Crystal record: AgFe4MnSe8 (F-43m)

AgFe4MnSe8 was built from AgCr4MnSe8 (F-43m; itself a constructed crystal) by replacing Cr by Fe.

We optimised the atoms and lattice with plane-wave r2SCAN in VASP, keeping the symmetry. We then ran the hybrid HSE06 (VASP) on the result. For comparison we relaxed it with PBEsol (VASP).

Computing times, on virtual CPUs of a shared Intel Xeon server
Method | k-points | One run
r2SCAN (VASP) | 6×6×6 | not given
PBEsol (VASP) | 6×6×6 | not given
SCAN+rVV10 (VASP) | 6×6×6 | not given
HSE06 (VASP) | 6×6×6 | not given
PBEsol+DMFT (w2dynamics) | 6×6×6 | 14 min on 8 CPUs
One run is the wall time to compute the 14-atom cell from scratch, at fixed geometry with those k-points, plus any analysis of its bands, orbitals and charges, which differs between methods. HSE06 (VASP) takes its exact exchange from every second k-point along each axis. DMFT's k-points and times are for primitive cells, which can have fewer atoms, and one run covers its bands and all the iterations of its loop.

r2SCAN tends to overstate a metal's moments. The formation energy's elemental references include antiferromagnetic fcc Mn. HSE06 tends to make a metal's bands too wide and its moments too large, so a GGA is often nearer to measurement. The density of states is a broadened average over interpolated bands, and can be 20% or more from the value at the Fermi level itself. Bulk AgFe4MnSe8 was computed with parallel spins. At its relaxed geometry under PBEsol, the lower of two antiparallel starts ends about 45 meV per magnetic atom lower, so the moment, gap and stability given are not the ground state's. That test may not hold for r2SCAN, which finds much larger moments.

Property | Method and value
Formation energy (eV/atom) | r2SCAN gives −0.302, PBEsol gives −0.222
Spin moment per atom (μB) | r2SCAN gives 1.12, HSE06 gives 1.14, PBEsol gives 0.43
Volume per atom (Å³) | r2SCAN gives 20.99, PBEsol gives 18.11
Density of states within 0.4 eV of E_F (states/eV per atom) | r2SCAN gives 0.73, HSE06 gives 0.30, PBEsol gives 1.02

It has no band gap in r2SCAN, and the states at the Fermi level are mainly Fe d and Se p. It has none in HSE06 either. Dynamical mean-field theory (PBEsol+DMFT in w2dynamics; U = 6.6 eV and J = 0.82 eV on Fe d; U = 6 eV and J = 0.76 eV on Mn d; a static U of 3 eV on Se p) describes the paramagnet at 600 K. Such results depend on U and J, and some true Mott insulators stay metals. The paramagnet is a metal whose carriers scatter off the localised d electrons of Mn, so no mass enhancement is given. It has unscreened d moments of up to 4.2 μB.

At 0 K, the machine-learned potential PET-OMat-S finds it unstable, with imaginary vibration at the zone centre (down to 25i cm⁻¹).

{"space_group": "F-43m (No. 216)", "abc_angstrom": [10.553, 10.553, 10.553], "angles": [90, 90, 90], "sites": [["Fe", "16e", 0.1272, 0.1272, 0.6272], ["Mn", "4c", 0.25, 0.25, 0.25], ["Se", "16e", 0.1141, 0.1141, 0.3859], ["Se", "16e", 0.138, 0.138, 0.862], ["Ag", "4a", 0, 0, 0]]}